Relaxed structures: Fm-3m Au(111) on I4/mmm Bi2O2Se(101)

14 cells of Au(111) on 4 of Bi2O2Se(101), with [2-31] along [010]; the film is strained by +1.0% and −3.7% in the plane and +1.8% along its normal. The learned potential PET-MAD placed the film on the substrate, for up to three pairs of terminations. DFT then relaxed up to 6 Å on each side of the interface, with the rest of the substrate held and the rest of the film rigid, and the same atoms of each slab alone.

The interface (Au70Bi48O48Se24), relaxed in r2SCAN+rVV10:
190
Lattice="-7.769 0 0 0 -12.8263 0 0 0 48" pbc="T T F"
Bi -3.9 -11.469 7.394
Bi -0.015 -11.469 7.394
Bi -5.842 -5.055 7.394
Bi -1.958 -5.055 7.394
O -5.828 -10.233 7.571
O -1.944 -10.233 7.571
O -3.886 -3.82 7.571
O -0.001 -3.82 7.571
Se -7.763 -6.99 8.495
Se -3.879 -6.99 8.495
Se -5.821 -0.577 8.495
Se -1.937 -0.577 8.495
O -3.885 -10.595 9.374
O -0.001 -10.595 9.374
O -5.827 -4.182 9.374
O -1.943 -4.182 9.374
Bi -5.829 -9.4 9.583
Bi -1.945 -9.4 9.583
Bi -3.887 -2.987 9.583
Bi -0.003 -2.987 9.583
Bi -3.885 -12.366 10.969
Bi -0.001 -12.366 10.969
Bi -5.828 -5.953 10.969
Bi -1.943 -5.953 10.969
O -5.827 -11.072 11.254
O -1.942 -11.072 11.254
O -3.884 -4.659 11.254
O 0 -4.659 11.254
Se -3.885 -8.121 12.175
Se 0 -8.121 12.175
Se -5.827 -1.707 12.175
Se -1.942 -1.707 12.175
O -3.885 -11.621 13.1
O 0 -11.621 13.1
O -5.827 -5.208 13.1
O -1.942 -5.208 13.1
Bi -5.827 -10.419 13.482
Bi -1.942 -10.419 13.482
Bi -3.885 -4.006 13.482
Bi 0 -4.006 13.482
Bi -5.827 -6.998 14.569
Bi -1.942 -6.998 14.569
Bi -3.885 -0.585 14.569
Bi 0 -0.585 14.569
O -5.827 -12.21 14.951
O -1.942 -12.21 14.951
O -3.885 -5.796 14.951
O 0 -5.796 14.951
Se -3.885 -9.297 15.877
Se 0 -9.297 15.877
Se -5.827 -2.884 15.877
Se -1.942 -2.884 15.877
O -3.885 -12.798 16.802
O 0 -12.798 16.802
O -5.827 -6.384 16.802
O -1.942 -6.384 16.802
Bi -5.827 -11.596 17.184
Bi -1.942 -11.596 17.184
Bi -3.885 -5.183 17.184
Bi 0 -5.183 17.184
Bi -5.827 -8.175 18.271
Bi -1.942 -8.175 18.271
Bi -3.885 -1.762 18.271
Bi 0 -1.762 18.271
O -3.885 -6.973 18.653
O 0 -6.973 18.653
O -5.827 -0.56 18.653
O -1.942 -0.56 18.653
Se -3.885 -10.473 19.579
Se 0 -10.473 19.579
Se -5.827 -4.06 19.579
Se -1.942 -4.06 19.579
O -5.827 -7.561 20.504
O -1.942 -7.561 20.504
O -3.885 -1.148 20.504
O 0 -1.148 20.504
Bi -5.827 -12.772 20.886
Bi -1.942 -12.772 20.886
Bi -3.885 -6.359 20.886
Bi 0 -6.359 20.886
Bi -5.827 -9.351 21.974
Bi -1.942 -9.351 21.974
Bi -3.885 -2.938 21.974
Bi 0 -2.938 21.974
O -3.885 -8.149 22.355
O 0 -8.149 22.355
O -5.827 -1.736 22.355
O -1.942 -1.736 22.355
Se -3.884 -11.698 23.242
Se -1.942 -5.251 23.232
Se -5.827 -5.248 23.233
Se -0.002 -11.665 23.272
O -5.829 -8.701 24.212
O -1.946 -8.701 24.201
O -7.766 -2.25 24.208
O -3.883 -2.243 24.17
Bi -3.879 -7.443 24.487
Bi -0.013 -7.446 24.496
Bi -5.782 -1.017 24.464
Bi -1.983 -1.021 24.466
Bi -7.762 -3.939 25.814
Bi -5.83 -10.36 25.881
Bi -1.955 -10.375 25.922
Bi -3.875 -3.998 25.891
O -3.88 -9.217 26.024
O -0.02 -9.211 26.044
O -5.805 -2.785 26.007
O -1.95 -2.788 26.012
Se -3.886 -12.789 27.034
Se -5.836 -6.323 27.023
Se -1.945 -6.332 27.01
Se -7.767 -12.523 27.713
O -7.753 -3.111 27.811
O -5.814 -9.513 27.853
O -1.975 -9.54 27.919
O -3.888 -3.215 27.894
Bi -0.001 -8.288 28.095
Bi -3.905 -8.249 28.073
Bi -5.794 -1.949 28.097
Bi -1.94 -1.921 28.102
Au -0.004 -12.217 30.401
Au -4.987 -11.305 30.739
Au -2.206 -10.381 30.705
Au -1.09 -4.901 30.75
Au -7.204 -9.482 30.825
Au -6.629 -6.697 30.794
Au -3.87 -5.799 30.795
Au -6.097 -3.976 30.806
Au -3.315 -3.077 30.83
Au -2.799 -0.286 30.789
Au -4.435 -8.564 30.905
Au -1.654 -7.619 30.852
Au -0.562 -2.146 30.881
Au -5.541 -1.211 30.913
Au -1.572 -11.954 33.127
Au -6.623 -11.068 33.153
Au -3.818 -10.144 33.227
Au -1.071 -9.221 33.227
Au -0.497 -6.458 33.239
Au -5.496 -5.552 33.234
Au -2.716 -4.625 33.226
Au -7.725 -3.715 33.241
Au -2.189 -1.861 33.249
Au -7.189 -0.947 33.225
Au -6.066 -8.31 33.255
Au -3.279 -7.374 33.263
Au -4.952 -2.803 33.254
Au -4.389 -0.032 33.252
Au -6.022 -12.564 35.621
Au -3.247 -11.648 35.621
Au -0.473 -10.732 35.621
Au -5.467 -9.816 35.621
Au -2.692 -8.899 35.621
Au -7.687 -7.983 35.621
Au -4.912 -7.067 35.621
Au -2.137 -6.151 35.621
Au -7.132 -5.235 35.621
Au -4.357 -4.319 35.621
Au -1.583 -3.403 35.621
Au -6.577 -2.486 35.621
Au -3.802 -1.57 35.621
Au -1.027 -0.654 35.621
Au -7.681 -12.258 38.04
Au -4.907 -11.341 38.04
Au -2.132 -10.425 38.04
Au -7.127 -9.509 38.04
Au -4.352 -8.593 38.04
Au -1.577 -7.677 38.04
Au -6.572 -6.761 38.04
Au -3.797 -5.844 38.04
Au -1.022 -4.928 38.04
Au -6.017 -4.012 38.04
Au -3.242 -3.096 38.04
Au -0.468 -2.18 38.04
Au -5.462 -1.264 38.04
Au -2.687 -0.347 38.04
Au -1.57 -11.96 40.523
Au -6.564 -11.044 40.523
Au -3.789 -10.128 40.523
Au -1.015 -9.211 40.523
Au -6.009 -8.295 40.523
Au -3.235 -7.379 40.523
Au -0.46 -6.463 40.523
Au -5.454 -5.547 40.523
Au -2.68 -4.631 40.523
Au -7.674 -3.714 40.523
Au -4.899 -2.798 40.523
Au -2.125 -1.882 40.523
Au -7.119 -0.966 40.523
Au -4.344 -0.05 40.523

The strained slab of Fm-3m Au(111) alone (Au70), relaxed in r2SCAN+rVV10:
70
Lattice="-7.769 0 0 0 -12.8263 0 0 0 23.04" pbc="T T F"
Au -7.76 -12.233 6.708
Au -4.985 -11.317 6.708
Au -2.21 -10.401 6.708
Au -7.204 -9.485 6.708
Au -4.429 -8.569 6.708
Au -1.655 -7.652 6.708
Au -6.649 -6.736 6.708
Au -3.875 -5.82 6.708
Au -1.101 -4.904 6.708
Au -6.095 -3.987 6.708
Au -3.321 -3.071 6.708
Au -0.546 -2.155 6.708
Au -5.541 -1.239 6.708
Au -2.766 -0.323 6.708
Au -1.637 -11.944 9.137
Au -6.631 -11.028 9.137
Au -3.856 -10.112 9.137
Au -1.081 -9.196 9.137
Au -6.076 -8.279 9.137
Au -3.301 -7.363 9.137
Au -0.526 -6.447 9.137
Au -5.521 -5.531 9.137
Au -2.746 -4.615 9.137
Au -7.741 -3.699 9.137
Au -4.966 -2.782 9.137
Au -2.192 -1.866 9.137
Au -7.186 -0.95 9.137
Au -4.411 -0.034 9.137
Au -6.048 -12.546 11.522
Au -3.273 -11.629 11.522
Au -0.498 -10.713 11.522
Au -5.493 -9.797 11.522
Au -2.718 -8.881 11.522
Au -7.712 -7.965 11.522
Au -4.938 -7.049 11.522
Au -2.163 -6.133 11.522
Au -7.157 -5.216 11.522
Au -4.383 -4.3 11.522
Au -1.608 -3.384 11.522
Au -6.603 -2.468 11.522
Au -3.828 -1.552 11.522
Au -1.053 -0.636 11.522
Au -7.707 -12.239 13.941
Au -4.933 -11.323 13.941
Au -2.158 -10.407 13.941
Au -7.152 -9.491 13.941
Au -4.378 -8.574 13.941
Au -1.603 -7.658 13.941
Au -6.598 -6.742 13.941
Au -3.823 -5.826 13.941
Au -1.048 -4.91 13.941
Au -6.043 -3.994 13.941
Au -3.268 -3.077 13.941
Au -0.493 -2.161 13.941
Au -5.488 -1.245 13.941
Au -2.713 -0.329 13.941
Au -1.595 -11.941 16.424
Au -6.59 -11.025 16.424
Au -3.815 -10.109 16.424
Au -1.041 -9.193 16.424
Au -6.035 -8.277 16.424
Au -3.26 -7.361 16.424
Au -0.486 -6.444 16.424
Au -5.48 -5.528 16.424
Au -2.705 -4.612 16.424
Au -7.7 -3.696 16.424
Au -4.925 -2.78 16.424
Au -2.15 -1.864 16.424
Au -7.145 -0.947 16.424
Au -4.37 -0.031 16.424
